Relaxed crystal structures

Sn8Ge15RuO48 (P1), relaxed in r2SCAN:
{"group": "P1", "cell": {"a": 10.713, "b": 10.062, "c": 10.622, "alpha": 79.42, "beta": 116.74, "gamma": 80.41}, "sites": [["Sn", "1a", 0.6757, 0, 0.5743], ["Sn", "1a", 0.3336, -0.0131, 0.4224], ["Sn", "1a", 0.4339, 0.4873, 0.8243], ["Sn", "1a", 0.082, 0.4846, 0.6633], ["Sn", "1a", 0.1845, -0.0121, 0.0692], ["Sn", "1a", 0.835, -0.0123, 0.9298], ["Sn", "1a", 0.9332, 0.4813, 0.3104], ["Sn", "1a", 0.5816, 0.4901, 0.1736], ["Ru", "1a", 0.8453, 0.7807, 0.4336], ["Ge", "1a", 0.1739, 0.18, 0.5809], ["Ge", "1a", 0.836, 0.1892, 0.4206], ["Ge", "1a", 0.1803, 0.7857, 0.5734], ["Ge", "1a", 0.5866, 0.292, 0.6684], ["Ge", "1a", 0.9235, 0.7011, 0.8098], ["Ge", "1a", 0.5915, 0.691, 0.6697], ["Ge", "1a", 0.9227, 0.2915, 0.8267], ["Ge", "1a", 0.3425, 0.7915, 0.9115], ["Ge", "1a", 0.6771, 0.1835, 0.0852], ["Ge", "1a", 0.3387, 0.1885, 0.9182], ["Ge", "1a", 0.6811, 0.7872, 0.078], ["Ge", "1a", 0.0852, 0.2831, 0.1647], ["Ge", "1a", 0.4336, 0.6905, 0.3295], ["Ge", "1a", 0.1007, 0.679, 0.1516], ["Ge", "1a", 0.4166, 0.2977, 0.3267], ["O", "1a", 0.1119, 0.3683, 0.5254], ["O", "1a", 0.9121, 0.5872, 0.453], ["O", "1a", 0.2261, 0.5978, 0.6446], ["O", "1a", 0.7891, 0.3757, 0.3484], ["O", "1a", 0.9952, 0.8544, 0.4418], ["O", "1a", 0.0231, 0.1152, 0.5177], ["O", "1a", 0.7613, 0.1195, 0.275], ["O", "1a", 0.2337, 0.8556, 0.721], ["O", "1a", 0.7056, 0.8603, 0.4719], ["O", "1a", 0.2833, 0.1306, 0.5092], ["O", "1a", 0.7625, 0.1497, 0.5328], ["O", "1a", 0.2669, 0.8245, 0.4744], ["O", "1a", 0.8606, 0.8863, 0.7751], ["O", "1a", 0.6535, 0.1038, 0.7212], ["O", "1a", 0.9732, 0.1029, 0.8965], ["O", "1a", 0.5403, 0.88, 0.6038], ["O", "1a", 0.7349, 0.3594, 0.736], ["O", "1a", 0.7802, 0.6276, 0.7745], ["O", "1a", 0.5365, 0.624, 0.5198], ["O", "1a", 0.9943, 0.3579, 0.9756], ["O", "1a", 0.476, 0.337, 0.7405], ["O", "1a", -0.0115, 0.6696, 0.6885], ["O", "1a", 0.5166, 0.6387, 0.777], ["O", "1a", 0.9932, 0.3405, 0.7139], ["O", "1a", 0.6083, 0.3731, 0.0334], ["O", "1a", 0.4039, 0.6018, 0.9629], ["O", "1a", 0.7238, 0.5977, 0.1389], ["O", "1a", 0.286, 0.3777, 0.8487], ["O", "1a", 0.4922, 0.8558, 0.9703], ["O", "1a", 0.526, 0.121, 0.0106], ["O", "1a", 0.2674, 0.1184, 0.7719], ["O", "1a", 0.7532, 0.8583, 0.222], ["O", "1a", 0.2359, 0.8403, 0.9871], ["O", "1a", 0.7913, 0.1358, 0.0168], ["O", "1a", 0.2666, 0.1431, 0.0303], ["O", "1a", 0.7524, 0.8324, 0.9629], ["O", "1a", 0.3633, 0.8782, 0.2785], ["O", "1a", 0.1546, 0.096, 0.2138], ["O", "1a", 0.4686, 0.1086, 0.3954], ["O", "1a", 0.0468, 0.8694, 0.0965], ["O", "1a", 0.2278, 0.358, 0.237], ["O", "1a", 0.2885, 0.6179, 0.264], ["O", "1a", 0.0589, 0.6265, -0.0078], ["O", "1a", 0.4891, 0.3603, 0.4784], ["O", "1a", 0.9704, 0.3226, 0.2341], ["O", "1a", 0.5433, 0.6444, 0.2559], ["O", "1a", 0.0178, 0.6218, 0.2478], ["O", "1a", 0.4862, 0.3472, 0.2136]]}

Sn8Ge15ReO48 (P1), relaxed in r2SCAN:
{"group": "P1", "cell": {"a": 10.782, "b": 9.885, "c": 10.721, "alpha": 79.78, "beta": 116.77, "gamma": 79.84}, "sites": [["Sn", "1a", 0.6757, 0, 0.5743], ["Sn", "1a", 0.3328, -0.0046, 0.4226], ["Sn", "1a", 0.4327, 0.4858, 0.8257], ["Sn", "1a", 0.0694, 0.5053, 0.6606], ["Sn", "1a", 0.1768, -0.0033, 0.0693], ["Sn", "1a", 0.8313, -0.0078, 0.9244], ["Sn", "1a", 0.9252, 0.4997, 0.3193], ["Sn", "1a", 0.5746, 0.494, 0.1699], ["Re", "1a", 0.8273, 0.8484, 0.3824], ["Ge", "1a", 0.1656, 0.1875, 0.581], ["Ge", "1a", 0.8308, 0.1909, 0.4219], ["Ge", "1a", 0.1924, 0.784, 0.572], ["Ge", "1a", 0.5804, 0.2968, 0.6675], ["Ge", "1a", 0.9304, 0.6991, 0.8232], ["Ge", "1a", 0.5959, 0.6869, 0.668], ["Ge", "1a", 0.9138, 0.3064, 0.8276], ["Ge", "1a", 0.3306, 0.8, 0.9022], ["Ge", "1a", 0.6664, 0.1709, 0.0891], ["Ge", "1a", 0.3214, 0.1991, 0.9139], ["Ge", "1a", 0.6668, 0.7919, 0.0507], ["Ge", "1a", 0.0773, 0.2957, 0.168], ["Ge", "1a", 0.4306, 0.6963, 0.3281], ["Ge", "1a", 0.097, 0.6848, 0.1629], ["Ge", "1a", 0.4106, 0.3068, 0.3276], ["O", "1a", 0.0975, 0.3797, 0.5285], ["O", "1a", 0.9035, 0.6278, 0.45], ["O", "1a", 0.2301, 0.5972, 0.6415], ["O", "1a", 0.7806, 0.3797, 0.3445], ["O", "1a", 1.0116, 0.8627, 0.4404], ["O", "1a", 0.0169, 0.1207, 0.5133], ["O", "1a", 0.7596, 0.0984, 0.2866], ["O", "1a", 0.2292, 0.8616, 0.7128], ["O", "1a", 0.7237, 0.8555, 0.4792], ["O", "1a", 0.2794, 0.1359, 0.5147], ["O", "1a", 0.7566, 0.1565, 0.5319], ["O", "1a", 0.2815, 0.8214, 0.4778], ["O", "1a", 0.8617, 0.8897, 0.7759], ["O", "1a", 0.6504, 0.1062, 0.7186], ["O", "1a", 0.9653, 0.1133, 0.8968], ["O", "1a", 0.5431, 0.8802, 0.6011], ["O", "1a", 0.7252, 0.3671, 0.7407], ["O", "1a", 0.785, 0.6273, 0.7616], ["O", "1a", 0.5409, 0.6249, 0.5152], ["O", "1a", 0.9801, 0.3677, 0.9802], ["O", "1a", 0.472, 0.331, 0.7436], ["O", "1a", 0.0317, 0.6653, 0.7391], ["O", "1a", 0.5246, 0.6316, 0.7773], ["O", "1a", 0.9811, 0.3589, 0.7146], ["O", "1a", 0.6044, 0.3657, 0.0401], ["O", "1a", 0.4022, 0.6067, 0.9585], ["O", "1a", 0.7179, 0.6045, 0.1384], ["O", "1a", 0.277, 0.3879, 0.8445], ["O", "1a", 0.4806, 0.8637, 0.9495], ["O", "1a", 0.5076, 0.1232, 0.0151], ["O", "1a", 0.2523, 0.1248, 0.7703], ["O", "1a", 0.7247, 0.8885, 0.1791], ["O", "1a", 0.2281, 0.8514, 0.98], ["O", "1a", 0.781, 0.1301, 0.0207], ["O", "1a", 0.2491, 0.1585, 0.0251], ["O", "1a", 0.7499, 0.8295, 0.949], ["O", "1a", 0.3601, 0.8877, 0.275], ["O", "1a", 0.1496, 0.1045, 0.2176], ["O", "1a", 0.466, 0.114, 0.3968], ["O", "1a", 0.0419, 0.8784, 0.0973], ["O", "1a", 0.2227, 0.3672, 0.2392], ["O", "1a", 0.2849, 0.6244, 0.2665], ["O", "1a", 0.043, 0.6248, 0.0096], ["O", "1a", 0.4824, 0.3682, 0.4797], ["O", "1a", 0.9694, 0.3385, 0.2428], ["O", "1a", 0.5307, 0.6546, 0.2445], ["O", "1a", 0.0142, 0.64, 0.2614], ["O", "1a", 0.4823, 0.3507, 0.217]]}

RhSn8Ge15O48 (P1), relaxed in r2SCAN:
{"group": "P1", "cell": {"a": 10.678, "b": 9.874, "c": 10.731, "alpha": 79.6, "beta": 116.63, "gamma": 79.6}, "sites": [["Sn", "1a", 0.6757, 0, 0.5743], ["Sn", "1a", 0.323, -0.0006, 0.4242], ["Sn", "1a", 0.4333, 0.4935, 0.8328], ["Sn", "1a", 0.0715, 0.512, 0.6708], ["Sn", "1a", 0.1715, 0, 0.0728], ["Sn", "1a", 0.8223, -0.0035, 0.9216], ["Sn", "1a", 0.9304, 0.505, 0.3294], ["Sn", "1a", 0.5811, 0.4952, 0.1812], ["Rh", "1a", 0.8286, 0.85, 0.3854], ["Ge", "1a", 0.1792, 0.1979, 0.5893], ["Ge", "1a", 0.8435, 0.1896, 0.4314], ["Ge", "1a", 0.1738, 0.8052, 0.5883], ["Ge", "1a", 0.5738, 0.3041, 0.6622], ["Ge", "1a", 0.9258, 0.6946, 0.8358], ["Ge", "1a", 0.5906, 0.689, 0.674], ["Ge", "1a", 0.9115, 0.3079, 0.8241], ["Ge", "1a", 0.3328, 0.8024, 0.9193], ["Ge", "1a", 0.6748, 0.1788, 0.0965], ["Ge", "1a", 0.3306, 0.1999, 0.9238], ["Ge", "1a", 0.6657, 0.797, 0.0584], ["Ge", "1a", 0.0738, 0.3058, 0.1622], ["Ge", "1a", 0.4263, 0.6926, 0.3364], ["Ge", "1a", 0.0904, 0.6911, 0.1712], ["Ge", "1a", 0.4119, 0.3041, 0.3259], ["O", "1a", 0.1055, 0.3896, 0.538], ["O", "1a", 0.9008, 0.6309, 0.4593], ["O", "1a", 0.2265, 0.6133, 0.6528], ["O", "1a", 0.7901, 0.3801, 0.3542], ["O", "1a", 0.9917, 0.8695, 0.5452], ["O", "1a", 0.0324, 0.1273, 0.5197], ["O", "1a", 0.7753, 0.1012, 0.2924], ["O", "1a", 0.2708, 0.8664, 0.7344], ["O", "1a", 0.7242, 0.8505, 0.4858], ["O", "1a", 0.288, 0.1509, 0.515], ["O", "1a", 0.7645, 0.1527, 0.5369], ["O", "1a", 0.2201, 0.8596, 0.457], ["O", "1a", 0.8576, 0.887, 0.7811], ["O", "1a", 0.6451, 0.1123, 0.7135], ["O", "1a", 0.9614, 0.1153, 0.8952], ["O", "1a", 0.534, 0.8817, 0.5987], ["O", "1a", 0.7212, 0.3734, 0.7274], ["O", "1a", 0.7789, 0.6298, 0.7459], ["O", "1a", 0.4989, 0.6296, 0.5238], ["O", "1a", 0.97, 0.373, 0.9742], ["O", "1a", 0.4696, 0.3431, 0.7429], ["O", "1a", 0.0556, 0.6396, 0.7883], ["O", "1a", 0.5345, 0.6352, 0.7976], ["O", "1a", 0.987, 0.357, 0.7171], ["O", "1a", 0.6109, 0.3727, 0.046], ["O", "1a", 0.4055, 0.6094, 0.9725], ["O", "1a", 0.722, 0.6086, 0.1471], ["O", "1a", 0.2839, 0.3896, 0.8532], ["O", "1a", 0.4825, 0.864, 1.0044], ["O", "1a", 0.5186, 0.1243, 0.0336], ["O", "1a", 0.2722, 0.1287, 0.7778], ["O", "1a", 0.7555, 0.8833, 0.1859], ["O", "1a", 0.2112, 0.8548, 0.9775], ["O", "1a", 0.7793, 0.1401, 0.0162], ["O", "1a", 0.2497, 0.157, 0.0268], ["O", "1a", 0.7195, 0.8468, 0.9321], ["O", "1a", 0.3513, 0.8851, 0.282], ["O", "1a", 0.1446, 0.1131, 0.2155], ["O", "1a", 0.465, 0.1119, 0.3955], ["O", "1a", 0.0321, 0.8843, 0.0996], ["O", "1a", 0.2232, 0.3732, 0.2228], ["O", "1a", 0.2787, 0.6286, 0.2467], ["O", "1a", -0.0013, 0.6301, 0.0232], ["O", "1a", 0.4738, 0.3721, 0.4739], ["O", "1a", 0.9739, 0.3503, 0.2455], ["O", "1a", 0.5466, 0.6419, 0.276], ["O", "1a", 0.0303, 0.6452, 0.2918], ["O", "1a", 0.4947, 0.3441, 0.2244]]}

Sn7Ge16WO48 (C2), relaxed in r2SCAN:
{"group": "C2", "cell": {"a": 11.23, "b": 18.115, "c": 9.975, "beta": 109.62}, "sites": [["Sn", "2a", 0, 0, 0], ["Sn", "2a", 0, 0.4985, 0], ["Sn", "2b", 0, 0.7488, 0.5], ["Sn", "4c", 0.2491, 0.8496, 0.4988], ["Sn", "4c", 0.2499, 0.6004, 0.0017], ["Ge", "4c", 0.0036, 0.5934, 0.3018], ["Ge", "4c", 0.0039, 0.8436, 0.803], ["Ge", "4c", 0.0053, 0.0916, 0.3051], ["Ge", "4c", 0.0051, 0.3426, 0.8026], ["Ge", "4c", 0.2452, 0.505, 0.6989], ["Ge", "4c", 0.2454, 0.7552, 0.2007], ["Ge", "4c", 0.2468, 0.0056, 0.6971], ["Ge", "4c", 0.2469, 0.2563, 0.1969], ["W", "2b", 0, 0.2512, 0.5], ["O", "4c", 0.0222, 0.9356, 0.8494], ["O", "4c", 0.0229, 0.6852, 0.3484], ["O", "4c", 0.026, 0.4342, 0.8507], ["O", "4c", 0.0316, 0.1808, 0.3695], ["O", "4c", 0.0556, 0.0859, 0.8853], ["O", "4c", 0.056, 0.3323, 0.3877], ["O", "4c", 0.0557, 0.835, 0.387], ["O", "4c", 0.0567, 0.5843, 0.8881], ["O", "4c", 0.1051, 0.0525, 0.6297], ["O", "4c", 0.105, 0.3035, 0.1313], ["O", "4c", 0.106, 0.5544, 0.6312], ["O", "4c", 0.1057, 0.8041, 0.1306], ["O", "4c", 0.1426, 0.2913, 0.8666], ["O", "4c", 0.1438, 0.5449, 0.3696], ["O", "4c", 0.1448, 0.0423, 0.3694], ["O", "4c", 0.1456, 0.7966, 0.8714], ["O", "4c", 0.1924, 0.7643, 0.6133], ["O", "4c", 0.1932, 0.0151, 0.1111], ["O", "4c", 0.1931, 0.514, 0.1129], ["O", "4c", 0.1954, 0.2627, 0.6101], ["O", "4c", 0.2242, 0.4132, 0.6517], ["O", "4c", 0.226, 0.6632, 0.1533], ["O", "4c", 0.2274, 0.1645, 0.149], ["O", "4c", 0.229, 0.9136, 0.6509]]}

AuSn7Ge16O48 (C2), relaxed in r2SCAN:
{"group": "C2", "cell": {"a": 11.243, "b": 18.047, "c": 9.946, "beta": 109.43}, "sites": [["Au", "2a", 0, 0, 0], ["Sn", "2a", 0, 0.498, 0], ["Sn", "2b", 0, 0.2454, 0.5], ["Sn", "2b", 0, 0.7497, 0.5], ["Sn", "4c", 0.248, 0.5979, 0.9969], ["Sn", "4c", 0.2493, 0.3485, 0.5019], ["Ge", "4c", 0.0028, 0.3419, 0.8018], ["Ge", "4c", 0.0052, 0.842, 0.8075], ["Ge", "4c", 0.006, 0.0888, 0.3028], ["Ge", "4c", 0.0063, 0.5932, 0.3044], ["Ge", "4c", 0.2399, 0.5042, 0.6968], ["Ge", "4c", 0.2461, 0.2541, 0.1986], ["Ge", "4c", 0.2468, 0.0043, 0.6975], ["Ge", "4c", 0.2467, 0.7552, 0.1956], ["O", "4c", 0.0215, 0.4342, 0.847], ["O", "4c", 0.026, 0.6855, 0.3502], ["O", "4c", 0.0273, 0.1809, 0.3508], ["O", "4c", 0.0409, 0.9338, 0.8608], ["O", "4c", 0.0542, 0.5845, 0.8859], ["O", "4c", 0.0564, 0.0822, 0.8894], ["O", "4c", 0.0564, 0.8356, 0.384], ["O", "4c", 0.0569, 0.3314, 0.3879], ["O", "4c", 0.1038, 0.5562, 0.6262], ["O", "4c", 0.1056, 0.052, 0.6305], ["O", "4c", 0.1076, 0.3039, 0.1308], ["O", "4c", 0.1084, 0.806, 0.1284], ["O", "4c", 0.1422, 0.2928, 0.8706], ["O", "4c", 0.1417, 0.7896, 0.8689], ["O", "4c", 0.1428, 0.0373, 0.3655], ["O", "4c", 0.1463, 0.5446, 0.3721], ["O", "4c", 0.1917, 0.5136, 0.113], ["O", "4c", 0.1932, 0.2619, 0.614], ["O", "4c", 0.1926, 0.7636, 0.611], ["O", "4c", 0.2101, 0.0098, 0.1145], ["O", "4c", 0.2182, 0.4121, 0.6486], ["O", "4c", 0.2238, 0.1619, 0.1521], ["O", "4c", 0.2269, 0.663, 0.1481], ["O", "4c", 0.2277, 0.9122, 0.6502]]}

AgSn7Ge16O48 (C2), relaxed in r2SCAN:
{"group": "C2", "cell": {"a": 11.235, "b": 18.055, "c": 9.966, "beta": 109.46}, "sites": [["Ag", "2a", 0, 0, 0], ["Sn", "2a", 0, 0.4975, 0], ["Sn", "2b", 0, 0.2456, 0.5], ["Sn", "2b", 0, 0.7486, 0.5], ["Sn", "4c", 0.2494, 0.3482, 0.5014], ["Sn", "4c", 0.2494, 0.5973, 0.9978], ["Ge", "4c", 0.0028, 0.3415, 0.8016], ["Ge", "4c", 0.0042, 0.8416, 0.8062], ["Ge", "4c", 0.0054, 0.0892, 0.3021], ["Ge", "4c", 0.0049, 0.5923, 0.3033], ["Ge", "4c", 0.2425, 0.5036, 0.6982], ["Ge", "4c", 0.2469, 0.0041, 0.6977], ["Ge", "4c", 0.2465, 0.2539, 0.1987], ["Ge", "4c", 0.247, 0.7545, 0.1963], ["O", "4c", 0.0215, 0.4337, 0.8475], ["O", "4c", 0.024, 0.6846, 0.3493], ["O", "4c", 0.0263, 0.1812, 0.3507], ["O", "4c", 0.0332, 0.9346, 0.854], ["O", "4c", 0.0553, 0.5837, 0.8867], ["O", "4c", 0.0561, 0.0838, 0.8891], ["O", "4c", 0.0568, 0.3316, 0.388], ["O", "4c", 0.0565, 0.8346, 0.3848], ["O", "4c", 0.1041, 0.5539, 0.6276], ["O", "4c", 0.1051, 0.0512, 0.6308], ["O", "4c", 0.107, 0.3028, 0.131], ["O", "4c", 0.1073, 0.804, 0.1285], ["O", "4c", 0.1427, 0.2929, 0.8701], ["O", "4c", 0.143, 0.7914, 0.8692], ["O", "4c", 0.1439, 0.0393, 0.367], ["O", "4c", 0.146, 0.5447, 0.3711], ["O", "4c", 0.1921, 0.5129, 0.1129], ["O", "4c", 0.1933, 0.2616, 0.6136], ["O", "4c", 0.1927, 0.7632, 0.6112], ["O", "4c", 0.2062, 0.0097, 0.1133], ["O", "4c", 0.2216, 0.4115, 0.6501], ["O", "4c", 0.2262, 0.1617, 0.1527], ["O", "4c", 0.2277, 0.6624, 0.1486], ["O", "4c", 0.2281, 0.912, 0.6503]]}

Sn7Ge16TaO48 (C2), relaxed in r2SCAN:
{"group": "C2", "cell": {"a": 11.239, "b": 18.193, "c": 10.044, "beta": 109.56}, "sites": [["Sn", "2a", 0, 0, 0], ["Sn", "2a", 0, 0.4995, 0], ["Sn", "2b", 0, 0.7487, 0.5], ["Sn", "4c", 0.2481, 0.6022, 0.999], ["Sn", "4c", 0.2491, 0.8524, 0.5016], ["Ge", "4c", 0.0011, 0.0894, 0.3], ["Ge", "4c", 0.0025, 0.8455, 0.7997], ["Ge", "4c", 0.0033, 0.344, 0.803], ["Ge", "4c", 0.0048, 0.5945, 0.3017], ["Ge", "4c", 0.2451, 0.5079, 0.6981], ["Ge", "4c", 0.2466, 0.757, 0.1969], ["Ge", "4c", 0.2481, 0.2579, 0.198], ["Ge", "4c", 0.2491, 0.0056, 0.7012], ["Ta", "2b", 0, 0.2481, 0.5], ["O", "4c", 0.0135, 0.1809, 0.3649], ["O", "4c", 0.0202, 0.9373, 0.846], ["O", "4c", 0.0228, 0.4355, 0.8484], ["O", "4c", 0.0255, 0.6861, 0.3492], ["O", "4c", 0.0553, 0.5856, 0.8871], ["O", "4c", 0.057, 0.0871, 0.8873], ["O", "4c", 0.0568, 0.331, 0.3863], ["O", "4c", 0.0574, 0.8357, 0.3887], ["O", "4c", 0.1043, 0.0495, 0.6303], ["O", "4c", 0.1041, 0.5554, 0.6307], ["O", "4c", 0.1051, 0.3037, 0.1307], ["O", "4c", 0.1075, 0.806, 0.1339], ["O", "4c", 0.1425, 0.2943, 0.8693], ["O", "4c", 0.1436, 0.7981, 0.8693], ["O", "4c", 0.1453, 0.5461, 0.369], ["O", "4c", 0.1487, 0.0509, 0.3701], ["O", "4c", 0.1842, 0.2674, 0.6123], ["O", "4c", 0.1933, 0.0165, 0.1129], ["O", "4c", 0.193, 0.5156, 0.1109], ["O", "4c", 0.1942, 0.7651, 0.6125], ["O", "4c", 0.2268, 0.4166, 0.6477], ["O", "4c", 0.229, 0.1665, 0.1505], ["O", "4c", 0.2288, 0.665, 0.1543], ["O", "4c", 0.2319, 0.9137, 0.657]]}
